Relaxed surfaces of SrAg2Si2 (I4/mmm)

Miller indices refer to the conventional cell with roughly a = 4.4 Å, c = 10.5 Å. A slab's termination, or an adsorbate's site, needn't be the most stable one. Unless it was free, the lattice is the bulk crystal's, which may come from another functional.

A (112) slab (6 Ag, 6 Si and 3 Sr atoms), relaxed in RPBE:
15
Lattice="6.1887 0 0 0 6.3173 0 0 0 22.0351" pbc="T T F"
Si 3.569 0 7.644
Sr 4.532 3.159 8.309
Ag 1.549 1.471 8.445
Ag 1.549 4.846 8.445
Si 5.526 0 8.863
Si 1.931 3.159 10.434
Sr 2.964 0 11.018
Ag 6.059 1.567 11.018
Ag 6.059 4.75 11.018
Si 3.998 3.159 11.601
Si 0.403 0 13.172
Ag 4.38 1.471 13.59
Ag 4.38 4.846 13.59
Sr 1.397 3.159 13.726
Si 2.36 0 14.391

A (112) slab with H added as an adsorbate (6 Ag, 1 H, 6 Si and 3 Sr atoms), relaxed in RPBE with the first 9 atoms held:
16
Lattice="6.1887 0 0 0 6.3173 0 0 0 22.0351" pbc="T T F"
Si 3.569 0 6.394
Sr 4.532 3.159 7.059
Ag 1.549 1.471 7.195
Ag 1.549 4.846 7.195
Si 5.526 0 7.613
Si 1.931 3.159 9.184
Sr 2.964 0 9.768
Ag 6.059 1.567 9.768
Ag 6.059 4.75 9.768
Si 4.015 3.158 10.31
Si 0.31 6.316 11.906
Ag 4.36 1.5 12.334
Ag 4.36 4.815 12.334
Sr 1.338 3.158 12.415
Si 2.366 0 13.068
H 2.13 6.307 14.566

A (112) slab with H added as an adsorbate (6 Ag, 1 H, 6 Si and 3 Sr atoms), relaxed in RPBE with the first 9 atoms held:
16
Lattice="6.1887 0 0 0 6.3173 0 0 0 22.0351" pbc="T T F"
Si 3.569 0 6.394
Sr 4.532 3.159 7.059
Ag 1.549 1.471 7.195
Ag 1.549 4.846 7.195
Si 5.526 0 7.613
Si 1.931 3.159 9.184
Sr 2.964 0 9.768
Ag 6.059 1.567 9.768
Ag 6.059 4.75 9.768
Si 3.973 3.159 10.3
Si 0.351 0 11.887
Ag 4.427 1.568 12.506
Ag 4.427 4.749 12.506
Sr 1.352 3.159 12.565
Si 2.38 0 12.959
H 5.082 3.159 13.393
